Relaxed structures from a DFT study of W on Cu's site at the 1/2⟨110⟩ 60° dislocation in Cu (Fm-3m)

They can include metastable forms and reference structures, such as a clean host or a free molecule. Learned potentials proposed many of the starting structures, and made any amorphous part.

The defect in the dipole's cell (Cu629W), relaxed in PBEsol with the first 420 atoms held:
630
Lattice="38.3183 0 -0.6299 1.134 24.7042 0.6525 0 0 7.559" pbc="T T T"
Cu 37.302 9.267 -0.253
Cu 34.447 11.239 -0.177
Cu 31.819 0.883 -0.057
Cu 28.772 2.868 -0.083
Cu 25.798 4.902 -0.086
Cu 21.376 4.965 -0.121
Cu 16.905 5.121 -0.135
Cu 22.924 6.986 -0.073
Cu 27.272 6.958 -0.053
Cu 31.613 7.018 -0.056
Cu 18.603 7.118 -0.092
Cu 35.933 7.139 -0.117
Cu 33.022 9.123 -0.106
Cu 30.176 11.139 -0.064
Cu 31.607 13.244 -0.091
Cu 36.321 1.027 0.007
Cu 33.232 2.956 -0.027
Cu 37.722 3.107 0.033
Cu 30.205 4.933 -0.049
Cu 34.618 5.036 -0.019
Cu 24.434 9.028 -0.037
Cu 28.729 9.04 -0.048
Cu 20.152 9.137 -0.045
Cu 1.882 7.311 0.271
Cu 33.239 19.514 0.436
Cu 31.522 23.528 0.525
Cu 34.638 21.572 0.59
Cu 36.044 23.65 0.636
Cu 2.519 1.179 0.718
Cu 0.779 5.183 0.729
Cu 37.773 19.651 0.664
Cu 39.147 21.733 0.676
Cu 3.948 3.23 0.837
Cu 36.519 17.538 0.844
Cu 7.054 1.239 0.867
Cu 38.01 13.446 0.908
Cu 11.574 1.232 0.953
Cu 8.514 3.272 1.002
Cu 5.376 5.264 1.049
Cu 36.582 11.314 0.997
Cu 35.155 15.408 1.004
Cu 13.071 3.241 1.051
Cu 19.151 5.034 1.129
Cu 14.624 5.216 1.125
Cu 9.965 5.306 1.124
Cu 38.073 7.225 1.056
Cu 35.164 9.186 1.094
Cu 33.741 13.292 1.095
Cu 29.57 0.842 1.157
Cu 34.068 0.947 1.237
Cu 31.001 2.902 1.207
Cu 23.59 4.921 1.154
Cu 28.002 4.907 1.194
Cu 32.408 4.977 1.225
Cu 20.756 7.04 1.176
Cu 25.098 6.959 1.198
Cu 29.444 6.98 1.209
Cu 33.777 7.071 1.185
Cu 16.478 7.215 1.163
Cu 8.213 7.37 1.197
Cu 12.332 7.409 1.169
Cu 26.582 9.021 1.222
Cu 22.288 9.067 1.22
Cu 30.876 9.075 1.191
Cu 18.027 9.23 1.212
Cu 13.807 9.441 1.219
Cu 9.595 9.493 1.25
Cu 28.043 11.108 1.226
Cu 32.311 11.181 1.15
Cu 32.265 17.403 1.168
Cu 35.471 3.026 1.258
Cu 36.843 5.107 1.274
Cu 5.38 9.435 1.33
Cu 6.79 11.538 1.327
Cu 15.279 11.455 1.26
Cu 11.032 11.574 1.276
Cu 8.23 13.638 1.325
Cu 12.496 13.624 1.302
Cu 9.696 15.72 1.333
Cu 6.839 17.767 1.347
Cu 3.883 19.775 1.335
Cu 2.234 23.81 1.326
Cu 4.005 7.338 1.35
Cu 2.533 11.462 1.442
Cu 3.964 13.57 1.393
Cu 1.111 15.571 1.445
Cu 5.401 15.675 1.358
Cu 2.503 17.683 1.365
Cu 11.186 17.778 1.36
Cu 8.288 19.837 1.367
Cu 5.296 21.849 1.355
Cu 9.753 21.882 1.421
Cu 6.732 23.905 1.412
Cu 1.119 9.351 1.524
Cu 11.227 23.913 1.505
Cu 32.362 21.517 1.75
Cu 0.26 1.11 1.93
Cu 35.528 19.575 1.856
Cu 36.899 21.653 1.904
Cu 33.785 23.576 1.852
Cu 38.3 23.733 1.927
Cu 1.669 3.186 1.986
Cu 38.663 17.619 2.031
Cu 4.785 1.219 2.052
Cu 9.318 1.248 2.18
Cu 6.231 3.251 2.2
Cu 3.078 5.236 2.17
Cu 38.716 11.397 2.162
Cu 37.29 15.494 2.156
Cu 34.39 17.446 2.242
Cu 10.794 3.279 2.294
Cu 37.302 9.267 2.267
Cu 34.447 11.239 2.343
Cu 35.876 13.363 2.262
Cu 28.772 2.868 2.437
Cu 25.798 4.902 2.434
Cu 21.376 4.965 2.399
Cu 16.905 5.121 2.384
Cu 7.662 5.286 2.365
Cu 12.299 5.29 2.387
Cu 22.924 6.986 2.447
Cu 18.603 7.118 2.427
Cu 35.933 7.139 2.403
Cu 14.389 7.326 2.424
Cu 10.282 7.41 2.438
Cu 33.022 9.123 2.414
Cu 31.607 13.244 2.429
Cu 33.018 15.344 2.383
Cu 31.819 0.883 2.463
Cu 36.321 1.027 2.526
Cu 33.232 2.956 2.492
Cu 30.205 4.933 2.47
Cu 34.618 5.036 2.501
Cu 27.272 6.958 2.466
Cu 31.613 7.018 2.463
Cu 6.117 7.343 2.503
Cu 24.434 9.028 2.483
Cu 28.729 9.04 2.472
Cu 20.152 9.137 2.475
Cu 15.915 9.339 2.473
Cu 7.49 9.461 2.54
Cu 11.7 9.499 2.49
Cu 30.176 11.139 2.456
Cu 13.156 11.537 2.525
Cu 37.722 3.107 2.552
Cu 4.665 11.505 2.634
Cu 8.911 11.566 2.556
Cu 6.098 13.609 2.611
Cu 10.362 13.648 2.569
Cu 7.548 15.706 2.6
Cu 11.843 15.705 2.593
Cu 4.669 17.732 2.61
Cu 9.011 17.784 2.611
Cu 1.675 19.72 2.579
Cu 6.086 19.815 2.609
Cu 10.493 19.836 2.647
Cu 3.066 21.799 2.589
Cu 7.524 21.876 2.647
Cu 4.482 23.87 2.623
Cu 3.256 9.406 2.669
Cu 1.828 13.517 2.715
Cu 3.254 15.63 2.651
Cu 8.982 23.918 2.724
Cu 1.882 7.311 2.79
Cu 33.239 19.514 2.956
Cu 31.522 23.528 3.045
Cu 34.638 21.572 3.11
Cu 2.519 1.179 3.238
Cu 0.779 5.183 3.249
Cu 37.773 19.651 3.183
Cu 39.147 21.733 3.195
Cu 36.044 23.65 3.156
Cu 7.054 1.239 3.387
Cu 3.948 3.23 3.357
Cu 38.01 13.446 3.427
Cu 36.519 17.538 3.364
Cu 11.574 1.232 3.472
Cu 8.514 3.272 3.521
Cu 36.582 11.314 3.517
Cu 35.155 15.408 3.524
Cu 13.071 3.241 3.571
Cu 19.151 5.034 3.649
Cu 14.624 5.216 3.644
Cu 5.376 5.264 3.569
Cu 9.965 5.306 3.644
Cu 38.073 7.225 3.576
Cu 35.164 9.186 3.614
Cu 33.741 13.292 3.615
Cu 29.57 0.842 3.676
Cu 31.001 2.902 3.727
Cu 23.59 4.921 3.674
Cu 28.002 4.907 3.713
Cu 32.408 4.977 3.744
Cu 20.756 7.04 3.696
Cu 25.098 6.959 3.718
Cu 29.444 6.98 3.729
Cu 33.777 7.071 3.705
Cu 16.478 7.215 3.683
Cu 8.213 7.37 3.717
Cu 12.332 7.409 3.689
Cu 26.582 9.021 3.741
Cu 22.288 9.067 3.739
Cu 30.876 9.075 3.711
Cu 18.027 9.23 3.732
Cu 13.807 9.441 3.739
Cu 28.043 11.108 3.746
Cu 32.311 11.181 3.669
Cu 32.265 17.403 3.688
Cu 34.068 0.947 3.757
Cu 35.471 3.026 3.777
Cu 36.843 5.107 3.793
Cu 5.38 9.435 3.849
Cu 9.595 9.493 3.769
Cu 6.79 11.538 3.847
Cu 15.279 11.455 3.779
Cu 11.032 11.574 3.796
Cu 8.23 13.638 3.844
Cu 12.496 13.624 3.822
Cu 2.234 23.81 3.846
Cu 4.005 7.338 3.87
Cu 3.964 13.57 3.913
Cu 5.401 15.675 3.878
Cu 9.696 15.72 3.853
Cu 2.503 17.683 3.885
Cu 6.839 17.767 3.866
Cu 11.186 17.778 3.88
Cu 3.883 19.775 3.854
Cu 8.288 19.837 3.887
Cu 5.296 21.849 3.875
Cu 9.753 21.882 3.941
Cu 6.732 23.905 3.932
Cu 1.119 9.351 4.043
Cu 2.533 11.462 3.961
Cu 1.111 15.571 3.965
Cu 11.227 23.913 4.024
Cu 32.362 21.517 4.27
Cu 0.26 1.11 4.449
Cu 35.528 19.575 4.376
Cu 36.899 21.653 4.424
Cu 33.785 23.576 4.372
Cu 38.3 23.733 4.447
Cu 1.669 3.186 4.505
Cu 38.663 17.619 4.55
Cu 4.785 1.219 4.571
Cu 9.318 1.248 4.7
Cu 6.231 3.251 4.719
Cu 3.078 5.236 4.69
Cu 38.716 11.397 4.681
Cu 37.29 15.494 4.676
Cu 10.794 3.279 4.814
Cu 37.302 9.267 4.786
Cu 35.876 13.363 4.781
Cu 34.39 17.446 4.762
Cu 21.376 4.965 4.919
Cu 16.905 5.121 4.904
Cu 7.662 5.286 4.885
Cu 12.299 5.29 4.907
Cu 18.603 7.118 4.947
Cu 35.933 7.139 4.922
Cu 14.389 7.326 4.943
Cu 33.022 9.123 4.934
Cu 34.447 11.239 4.862
Cu 31.607 13.244 4.948
Cu 33.018 15.344 4.902
Cu 31.819 0.883 4.982
Cu 36.321 1.027 5.046
Cu 28.772 2.868 4.956
Cu 33.232 2.956 5.012
Cu 25.798 4.902 4.953
Cu 30.205 4.933 4.99
Cu 34.618 5.036 5.02
Cu 22.924 6.986 4.966
Cu 27.272 6.958 4.986
Cu 31.613 7.018 4.983
Cu 6.117 7.343 5.022
Cu 10.282 7.41 4.958
Cu 24.434 9.028 5.003
Cu 28.729 9.04 4.992
Cu 20.152 9.137 4.994
Cu 15.915 9.339 4.992
Cu 11.7 9.499 5.01
Cu 30.176 11.139 4.975
Cu 13.156 11.537 5.045
Cu 37.722 3.107 5.072
Cu 7.49 9.461 5.06
Cu 8.911 11.566 5.076
Cu 6.098 13.609 5.131
Cu 10.362 13.648 5.089
Cu 7.548 15.706 5.12
Cu 11.843 15.705 5.113
Cu 4.669 17.732 5.129
Cu 9.011 17.784 5.13
Cu 1.675 19.72 5.099
Cu 6.086 19.815 5.129
Cu 3.066 21.799 5.109
Cu 4.482 23.87 5.142
Cu 3.256 9.406 5.188
Cu 4.665 11.505 5.153
Cu 1.828 13.517 5.234
Cu 3.254 15.63 5.17
Cu 10.493 19.836 5.167
Cu 7.524 21.876 5.167
Cu 8.982 23.918 5.244
Cu 1.882 7.311 5.31
Cu 33.239 19.514 5.476
Cu 34.638 21.571 5.63
Cu 31.522 23.528 5.564
Cu 37.773 19.651 5.703
Cu 39.147 21.733 5.715
Cu 36.044 23.65 5.675
Cu 2.519 1.179 5.758
Cu 0.779 5.183 5.768
Cu 7.054 1.239 5.907
Cu 3.948 3.23 5.877
Cu 38.01 13.446 5.947
Cu 36.519 17.538 5.883
Cu 11.574 1.232 5.992
Cu 8.514 3.272 6.041
Cu 36.582 11.314 6.036
Cu 35.155 15.408 6.043
Cu 13.071 3.241 6.09
Cu 5.376 5.264 6.088
Cu 38.073 7.225 6.096
Cu 35.164 9.186 6.133
Cu 33.741 13.292 6.134
Cu 29.57 0.842 6.196
Cu 31.001 2.902 6.247
Cu 23.59 4.921 6.194
Cu 28.002 4.907 6.233
Cu 19.151 5.034 6.168
Cu 14.624 5.216 6.164
Cu 9.965 5.306 6.164
Cu 20.756 7.04 6.215
Cu 25.098 6.959 6.237
Cu 29.444 6.98 6.249
Cu 33.777 7.071 6.224
Cu 16.478 7.215 6.202
Cu 8.213 7.37 6.236
Cu 12.332 7.409 6.209
Cu 30.876 9.075 6.231
Cu 32.311 11.181 6.189
Cu 32.265 17.403 6.207
Cu 34.068 0.947 6.277
Cu 35.471 3.026 6.297
Cu 32.408 4.977 6.264
Cu 36.843 5.107 6.313
Cu 26.582 9.021 6.261
Cu 22.288 9.067 6.259
Cu 18.027 9.23 6.251
Cu 13.807 9.441 6.258
Cu 9.595 9.493 6.289
Cu 28.043 11.108 6.265
Cu 15.279 11.455 6.299
Cu 11.032 11.574 6.316
Cu 12.496 13.624 6.342
Cu 4.005 7.338 6.389
Cu 5.38 9.435 6.369
Cu 6.79 11.538 6.367
Cu 3.964 13.57 6.433
Cu 8.23 13.638 6.364
Cu 5.401 15.675 6.397
Cu 9.696 15.72 6.373
Cu 2.503 17.683 6.404
Cu 6.839 17.767 6.386
Cu 11.186 17.778 6.4
Cu 3.883 19.775 6.374
Cu 8.288 19.837 6.406
Cu 5.296 21.849 6.395
Cu 2.234 23.81 6.365
Cu 2.533 11.462 6.481
Cu 1.111 15.571 6.484
Cu 9.753 21.882 6.461
Cu 6.732 23.905 6.452
Cu 11.227 23.913 6.544
Cu 1.119 9.351 6.563
Cu 32.362 21.517 6.789
Cu 35.528 19.575 6.895
Cu 36.899 21.653 6.944
Cu 33.785 23.576 6.892
Cu 0.26 1.11 6.969
Cu 1.669 3.186 7.025
Cu 38.3 23.733 6.966
Cu 4.785 1.219 7.091
Cu 38.663 17.619 7.07
Cu 9.318 1.248 7.22
Cu 6.231 3.251 7.239
Cu 3.078 5.236 7.209
Cu 38.716 11.397 7.201
Cu 37.29 15.494 7.196
Cu 10.794 3.279 7.334
Cu 35.876 13.363 7.301
Cu 34.39 17.446 7.281
Cu 7.662 5.286 7.405
Cu 12.299 5.29 7.426
Cu 33.018 15.344 7.422
Cu 6.117 7.343 7.542
Cu 14.389 7.326 7.463
Cu 10.282 7.41 7.478
Cu 15.915 9.339 7.512
Cu 11.7 9.499 7.53
Cu 7.49 9.461 7.58
Cu 13.156 11.537 7.565
Cu 8.911 11.566 7.595
Cu 10.362 13.648 7.61
Cu 7.548 15.706 7.64
Cu 11.843 15.705 7.633
Cu 4.669 17.732 7.649
Cu 1.675 19.72 7.619
Cu 6.086 19.815 7.648
Cu 3.066 21.799 7.628
Cu 3.256 9.406 7.708
Cu 4.665 11.505 7.673
Cu 6.098 13.609 7.651
Cu 3.254 15.63 7.69
Cu 9.011 17.784 7.651
Cu 10.493 19.836 7.686
Cu 7.524 21.876 7.688
Cu 4.482 23.87 7.662
Cu 1.828 13.517 7.754
Cu 8.982 23.918 7.763
Cu 18.339 0.993 -0.261
Cu 27.323 0.828 -0.153
Cu 22.835 0.851 -0.226
Cu 19.85 2.973 -0.182
Cu 24.317 2.87 -0.145
Cu 25.913 11.092 -0.015
Cu 21.646 11.153 -0.003
Cu 23.119 13.178 0.03
Cu 27.36 13.184 -0.006
Cu 28.776 15.287 0.006
Cu 30.15 17.398 0.035
Cu 24.566 15.243 0.06
Cu 20.345 15.348 0.083
Cu 25.966 17.346 0.112
Cu 21.86 17.303 0.163
Cu 24.071 19.455 0.179
Cu 28.66 19.46 0.204
Cu 20.966 21.573 0.246
Cu 25.541 21.476 0.277
Cu 22.481 23.555 0.334
Cu 30.085 21.495 0.382
Cu 26.996 23.503 0.394
Cu 20.588 0.908 1.013
Cu 16.082 1.091 0.984
Cu 25.073 0.824 1.064
Cu 22.088 2.906 1.092
Cu 26.543 2.857 1.145
Cu 17.601 3.064 1.064
Cu 29.481 13.209 1.22
Cu 30.89 15.31 1.211
Cu 23.781 11.1 1.251
Cu 19.517 11.241 1.256
Cu 20.99 13.246 1.296
Cu 25.241 13.167 1.277
Cu 16.751 13.471 1.299
Cu 22.466 15.233 1.347
Cu 26.67 15.26 1.3
Cu 18.239 15.486 1.344
Cu 13.986 15.659 1.337
Cu 23.916 17.322 1.388
Cu 28.047 17.38 1.353
Cu 19.779 17.493 1.396
Cu 15.521 17.684 1.382
Cu 26.377 19.444 1.44
Cu 21.697 19.48 1.446
Cu 17.136 19.689 1.431
Cu 12.7 19.811 1.405
Cu 30.942 19.481 1.534
Cu 23.24 21.48 1.515
Cu 18.691 21.666 1.491
Cu 14.211 21.823 1.468
Cu 15.711 23.818 1.548
Cu 27.807 21.478 1.574
Cu 24.727 23.499 1.617
Cu 20.216 23.636 1.579
Cu 29.256 23.508 1.71
Cu 13.826 1.178 2.231
Cu 22.831 0.848 2.293
Cu 18.331 1.008 2.255
Cu 19.852 2.97 2.338
Cu 15.342 3.157 2.32
Cu 27.32 0.824 2.366
Cu 24.316 2.869 2.375
Cu 25.913 11.091 2.504
Cu 21.646 11.153 2.515
Cu 17.396 11.349 2.516
Cu 27.36 13.182 2.514
Cu 28.775 15.287 2.526
Cu 23.123 13.162 2.551
Cu 18.869 13.36 2.558
Cu 14.626 13.561 2.56
Cu 24.569 15.24 2.582
Cu 20.35 15.362 2.6
Cu 16.118 15.583 2.602
Cu 25.967 17.35 2.635
Cu 21.861 17.353 2.649
Cu 30.152 17.397 2.554
Cu 17.666 17.604 2.648
Cu 13.357 17.744 2.631
Cu 24.049 19.439 2.691
Cu 28.667 19.46 2.723
Cu 19.387 19.598 2.689
Cu 14.907 19.761 2.679
Cu 16.444 21.753 2.742
Cu 11.981 21.865 2.709
Cu 25.52 21.46 2.795
Cu 20.957 21.556 2.757
Cu 17.96 23.731 2.82
Cu 13.466 23.881 2.791
Cu 30.084 21.495 2.902
Cu 22.472 23.542 2.853
Cu 26.989 23.495 2.912
Cu 20.589 0.909 3.533
Cu 16.082 1.091 3.505
Cu 25.072 0.824 3.583
Cu 22.087 2.907 3.612
Cu 17.602 3.061 3.589
Cu 26.544 2.858 3.663
Cu 29.48 13.21 3.739
Cu 30.889 15.311 3.731
Cu 23.782 11.098 3.776
Cu 19.517 11.242 3.776
Cu 20.99 13.248 3.814
Cu 25.242 13.167 3.796
Cu 16.751 13.471 3.819
Cu 22.465 15.243 3.846
Cu 26.671 15.26 3.821
Cu 18.239 15.486 3.862
Cu 13.985 15.659 3.857
Cu 23.916 17.32 3.903
Cu 28.048 17.38 3.871
Cu 19.778 17.492 3.908
Cu 15.521 17.684 3.901
Cu 21.694 19.474 3.927
Cu 17.137 19.689 3.945
Cu 12.7 19.812 3.928
Cu 26.379 19.441 3.952
Cu 23.234 21.476 4.031
Cu 18.691 21.668 4.007
Cu 14.21 21.823 3.99
Cu 30.941 19.481 4.055
Cu 27.807 21.476 4.091
Cu 24.726 23.498 4.134
Cu 20.212 23.648 4.084
Cu 15.71 23.817 4.068
Cu 29.257 23.507 4.229
Cu 22.832 0.853 4.812
Cu 18.338 0.995 4.777
Cu 13.827 1.177 4.751
Cu 15.341 3.158 4.839
Cu 27.322 0.826 4.885
Cu 24.316 2.87 4.894
Cu 19.851 2.973 4.857
Cu 25.913 11.094 5.023
Cu 21.647 11.153 5.034
Cu 17.397 11.349 5.036
Cu 27.36 13.184 5.034
Cu 28.777 15.287 5.046
Cu 23.119 13.179 5.069
Cu 18.867 13.357 5.077
Cu 14.626 13.562 5.08
Cu 24.567 15.24 5.105
Cu 20.345 15.349 5.119
Cu 16.119 15.584 5.121
Cu 21.86 17.313 5.139
Cu 30.15 17.398 5.073
Cu 25.966 17.346 5.159
Cu 17.667 17.602 5.171
Cu 13.357 17.744 5.15
Cu 24.076 19.453 5.202
Cu 28.662 19.46 5.243
Cu 19.392 19.606 5.202
Cu 14.917 19.761 5.2
Cu 11.978 21.866 5.229
Cu 25.541 21.474 5.312
Cu 20.96 21.589 5.261
Cu 16.448 21.752 5.262
Cu 17.962 23.73 5.341
Cu 13.468 23.881 5.311
Cu 30.085 21.494 5.421
Cu 26.996 23.5 5.43
Cu 22.479 23.558 5.372
Cu 16.081 1.092 6.024
Cu 25.086 0.838 6.103
Cu 20.589 0.914 6.054
Cu 22.088 2.907 6.133
Cu 17.604 3.057 6.107
Cu 26.549 2.864 6.183
Cu 23.78 11.104 6.292
Cu 19.517 11.242 6.295
Cu 20.991 13.244 6.334
Cu 25.241 13.165 6.316
Cu 29.481 13.21 6.259
Cu 16.748 13.468 6.339
Cu 26.668 15.261 6.341
Cu 30.891 15.311 6.251
Cu 22.46 15.25 6.375
Cu 18.238 15.483 6.382
Cu 13.986 15.659 6.377
Cu 23.893 17.344 6.425
Cu 28.049 17.379 6.391
Cu 19.796 17.498 6.43
Cu 15.518 17.683 6.421
Cu 12.703 19.812 6.445
Cu 26.382 19.444 6.476
W 21.723 19.472 6.466
Cu 17.144 19.688 6.468
Cu 18.695 21.668 6.53
Cu 14.207 21.824 6.508
Cu 30.94 19.481 6.575
Cu 23.277 21.52 6.554
Cu 27.812 21.48 6.612
Cu 20.22 23.637 6.614
Cu 15.712 23.817 6.588
Cu 24.752 23.525 6.656
Cu 29.257 23.509 6.749
Cu 13.827 1.177 7.271
Cu 15.341 3.157 7.359
Cu 17.396 11.349 7.556
Cu 18.867 13.356 7.597
Cu 14.627 13.562 7.6
Cu 16.12 15.585 7.641
Cu 17.668 17.602 7.686
Cu 13.357 17.744 7.672
Cu 19.392 19.602 7.736
Cu 14.917 19.761 7.718
Cu 11.979 21.866 7.749
Cu 16.448 21.752 7.78
Cu 13.468 23.881 7.831
Cu 17.963 23.729 7.859
